Relaxed crystal structures

LaGaO2 (R-3m), relaxed in r2SCAN:
{"group": "R-3m", "cell": {"a": 3.956, "c": 31.625}, "sites": [["La", "6c", 0, 0, 0.2156], ["Ga", "6c", 0, 0, 0.3529], ["O", "6c", 0, 0, 0.1393], ["O", "6c", 0, 0, 0.409]]}

LaGaO2 (P21/m), relaxed in r2SCAN:
{"group": "P2_1/m", "cell": {"a": 6.684, "b": 4.082, "c": 5.565, "beta": 111.38}, "sites": [["La", "2e", 0.2363, 0.25, 0.9686], ["Ga", "2e", 0.6053, 0.25, 0.5076], ["O", "2e", 0.6656, 0.25, 0.1951], ["O", "2e", 0.1389, 0.75, 0.1978]]}

La3GaO6 (Cmc21), no spin, relaxed in r2SCAN:
{"group": "Cmc2_1", "cell": {"a": 9.404, "b": 11.829, "c": 5.684}, "sites": [["La", "8b", 0.1937, 0.1071, 0.42], ["La", "4a", 0, 0.3947, 0.3825], ["Ga", "4a", 0, 0.1915, 0.9576], ["O", "8b", 0.1516, 0.2598, 0.1189], ["O", "8b", 0.3411, 0.0114, 0.1543], ["O", "4a", 0, 0.0453, 0.0816], ["O", "4a", 0, 0.214, 0.6362]]}

LaGaO2 (P21), relaxed in r2SCAN:
{"group": "P2_1", "cell": {"a": 7.437, "b": 5.697, "c": 29.293, "beta": 99.92}, "sites": [["La", "2a", 0.403, 0.416, 0.0512], ["La", "2a", 0.178, 0.9171, 0.1062], ["La", "2a", 0.8872, 0.3795, 0.0267], ["La", "2a", 0.3575, 0.4183, 0.3085], ["La", "2a", 0.1114, 0.92, 0.3608], ["La", "2a", 0.8308, 0.3885, 0.284], ["La", "2a", 0.544, 0.9155, 0.2069], ["La", "2a", 0.7684, 0.4173, 0.1508], ["La", "2a", 0.059, 0.8839, 0.2301], ["Ga", "2a", 0.6739, 0.9539, 0.0793], ["Ga", "2a", 0.615, 0.9548, 0.3352], ["Ga", "2a", 0.2708, 0.4542, 0.1777], ["Ga", "2a", 0.4842, 0.1079, 0.4347], ["Ga", "2a", 0.887, 0.3019, 0.4178], ["Ga", "2a", 0.2385, 0.4843, 0.4362], ["Ga", "2a", 0.633, 0.5473, 0.4436], ["Ga", "2a", 0.7966, 0.9527, 0.4773], ["Ga", "2a", 0.1779, 1.0259, 0.4735], ["O", "2a", 0.161, 0.1507, 0.0377], ["O", "2a", 0.1392, 0.6515, 0.0441], ["O", "2a", 0.6015, 0.1111, 0.0227], ["O", "2a", 0.8897, 0.1197, 0.1006], ["O", "2a", 0.5167, 0.077, 0.1165], ["O", "2a", 0.6999, 0.6337, 0.0737], ["O", "2a", 0.1043, 0.1544, 0.2949], ["O", "2a", 0.0892, 0.6572, 0.3023], ["O", "2a", 0.5489, 0.1277, 0.2799], ["O", "2a", 0.8304, 0.1176, 0.3585], ["O", "2a", 0.4289, 0.0497, 0.3667], ["O", "2a", 0.6378, 0.6485, 0.3216], ["O", "2a", 0.7876, 0.6535, 0.2191], ["O", "2a", 0.8055, 0.1534, 0.2131], ["O", "2a", 0.339, 0.6114, 0.2342], ["O", "2a", 0.0556, 0.6202, 0.1559], ["O", "2a", 0.43, 0.5778, 0.1411], ["O", "2a", 0.2461, 0.1335, 0.1834]]}

LaGaO2 (P21), relaxed in r2SCAN:
{"group": "P2_1", "cell": {"a": 7.442, "b": 5.684, "c": 32.499, "beta": 105.46}, "sites": [["La", "2a", 0.4233, 0.4188, 0.0476], ["La", "2a", 0.2176, 0.92, 0.098], ["La", "2a", 0.8969, 0.3823, 0.0244], ["La", "2a", 0.4646, 0.4067, 0.2824], ["La", "2a", 0.2872, 0.9085, 0.3373], ["La", "2a", 0.9453, 0.3761, 0.2624], ["La", "2a", 0.6257, 0.9166, 0.1888], ["La", "2a", 0.8303, 0.4178, 0.1392], ["La", "2a", 0.1498, 0.878, 0.2132], ["La", "2a", 0.8464, 0.387, 0.3744], ["Ga", "2a", 0.7043, 0.9559, 0.0727], ["Ga", "2a", 0.7581, 0.9425, 0.3098], ["Ga", "2a", 0.3426, 0.4559, 0.1638], ["Ga", "2a", 0.3995, 0.4549, 0.4023], ["Ga", "2a", 1.1473, 0.7881, 0.433], ["Ga", "2a", 0.3777, 0.1193, 0.4492], ["Ga", "2a", 0.8317, 0.914, 0.4426], ["Ga", "2a", 0.1451, 0.3987, 0.4768], ["Ga", "2a", 0.5633, 0.6944, 0.47], ["Ga", "2a", 0.808, 0.3252, 0.4792], ["O", "2a", 0.1755, 0.1536, 0.0349], ["O", "2a", 0.1561, 0.6545, 0.0409], ["O", "2a", 0.6099, 0.1137, 0.0207], ["O", "2a", 0.9284, 0.1222, 0.0924], ["O", "2a", 0.5621, 0.0789, 0.107], ["O", "2a", 0.7302, 0.6353, 0.068], ["O", "2a", 0.2187, 0.1453, 0.2732], ["O", "2a", 0.2028, 0.6553, 0.2791], ["O", "2a", 0.6715, 0.0983, 0.2572], ["O", "2a", 0.9766, 0.1185, 0.333], ["O", "2a", 0.5989, 0.0869, 0.3373], ["O", "2a", 0.7797, 0.6185, 0.3087], ["O", "2a", 0.8727, 0.6483, 0.203], ["O", "2a", 0.8948, 0.1514, 0.1959], ["O", "2a", 0.4372, 0.615, 0.2156], ["O", "2a", 0.1183, 0.6217, 0.1444], ["O", "2a", 0.4848, 0.5777, 0.1294], ["O", "2a", 0.3189, 0.1356, 0.1697], ["O", "2a", 0.505, 0.5453, 0.3588], ["O", "2a", 1.157, 0.617, 0.3817]]}

La2Ga2O3 (P-3m1), no spin, relaxed in r2SCAN:
{"group": "P-3m1", "cell": {"a": 4.113, "c": 8.213}, "sites": [["O", "1a", 0, 0, 0], ["La", "2d", "1/3", "2/3", 0.1684], ["O", "2d", "2/3", "1/3", 0.2202], ["Ga", "2d", "2/3", "1/3", 0.4592]]}

LaGaO2 (Pnma), relaxed in r2SCAN:
{"group": "Pnma", "cell": {"a": 11.76, "b": 4.091, "c": 5.532}, "sites": [["La", "4c", 0.1416, 0.25, 0.9143], ["Ga", "4c", 0.9463, 0.25, 0.5373], ["O", "4c", 0.8086, 0.25, 0.3558], ["O", "4c", 0.913, 0.25, 0.8782]]}

LaGaO2 (P21), no spin, relaxed in r2SCAN:
{"group": "P2_1", "cell": {"a": 7.203, "b": 5.642, "c": 14.703, "beta": 108.39}, "sites": [["La", "2a", 0.431, 0.4258, 0.1064], ["La", "2a", 0.2621, 0.9261, 0.2303], ["La", "2a", 0.8994, 0.3963, 0.0542], ["La", "2a", 0.8454, 0.42, 0.3164], ["Ga", "2a", 0.7311, 0.9649, 0.1691], ["Ga", "2a", 0.3802, 0.4432, 0.3603], ["Ga", "2a", 0.258, 0.7224, 0.4789], ["Ga", "2a", 0.3476, 0.2042, 0.4968], ["O", "2a", 0.1773, 0.1609, 0.0813], ["O", "2a", 0.1628, 0.6741, 0.0967], ["O", "2a", 0.6249, 0.1081, 0.0488], ["O", "2a", 0.9572, 0.1495, 0.2212], ["O", "2a", 0.5795, 0.1077, 0.234], ["O", "2a", 0.761, 0.6408, 0.1661], ["O", "2a", 0.4927, 0.5731, 0.2738], ["O", "2a", 0.1445, 0.6531, 0.3373]]}

LaGaO2 (P21), relaxed in r2SCAN:
{"group": "P2_1", "cell": {"a": 7.451, "b": 5.683, "c": 28.948, "beta": 93.01}, "sites": [["La", "2a", 0.3787, 0.4166, 0.0511], ["La", "2a", 0.1273, 0.9177, 0.1061], ["La", "2a", 0.8746, 0.3799, 0.0266], ["La", "2a", 0.2109, 0.418, 0.3084], ["La", "2a", 0.9359, 0.9198, 0.3604], ["La", "2a", 0.6955, 0.3888, 0.2834], ["La", "2a", 0.4461, 0.916, 0.2063], ["La", "2a", 0.6975, 0.4181, 0.1505], ["La", "2a", 0.9502, 0.8846, 0.2299], ["Ga", "2a", 0.6363, 0.9546, 0.0791], ["Ga", "2a", 0.4552, 0.9554, 0.3343], ["Ga", "2a", 0.1866, 0.4548, 0.1776], ["Ga", "2a", 0.27, 0.0945, 0.4327], ["Ga", "2a", 0.689, 0.2972, 0.4183], ["Ga", "2a", 1.0249, 0.4708, 0.4388], ["Ga", "2a", 0.4087, 0.5309, 0.4449], ["Ga", "2a", 0.5737, 0.9328, 0.4694], ["Ga", "2a", 0.9632, -0.0513, 0.4733], ["O", "2a", 0.1433, 0.1512, 0.0376], ["O", "2a", 0.1182, 0.6519, 0.0441], ["O", "2a", 0.5909, 0.1119, 0.0226], ["O", "2a", 0.842, 0.12, 0.1003], ["O", "2a", 0.4618, 0.0782, 0.1162], ["O", "2a", 0.6648, 0.6337, 0.0736], ["O", "2a", 0.963, 0.155, 0.2945], ["O", "2a", 0.9456, 0.6566, 0.3023], ["O", "2a", 0.4152, 0.1282, 0.2791], ["O", "2a", 0.6574, 0.1245, 0.3575], ["O", "2a", 0.2507, 0.0432, 0.3647], ["O", "2a", 0.4873, 0.6482, 0.3215], ["O", "2a", 0.6841, 0.6545, 0.2187], ["O", "2a", 0.7047, 0.1536, 0.2126], ["O", "2a", 0.2278, 0.6116, 0.2341], ["O", "2a", 0.982, 0.6207, 0.1558], ["O", "2a", 0.3629, 0.5791, 0.1412], ["O", "2a", 0.1589, 0.1334, 0.1831]]}

LaGaO2 (C2/m), relaxed in r2SCAN:
{"group": "C2/m", "cell": {"a": 17.555, "b": 3.879, "c": 10.285, "beta": 125.59}, "sites": [["La", "4i", 0.0972, 0, 0.4698], ["La", "4i", 0.3656, 0, 0.1661], ["Ga", "4i", 0.1846, 0, 0.1972], ["Ga", "4i", 0.4286, 0, 0.8564], ["O", "4i", 0.0674, 0, 0.6637], ["O", "4i", 0.1908, 0, 0.0211], ["O", "4i", 0.3135, 0, 0.3594], ["O", "4i", 0.4622, 0, 0.7151]]}

LaGaO2 (Cmcm), no spin, relaxed in r2SCAN:
{"group": "Cmcm", "cell": {"a": 5.655, "b": 12.732, "c": 3.973}, "sites": [["La", "4c", 0, 0.1791, 0.25], ["Ga", "4c", 0, 0.4419, 0.25], ["O", "8g", 0.2424, 0.336, 0.25]]}
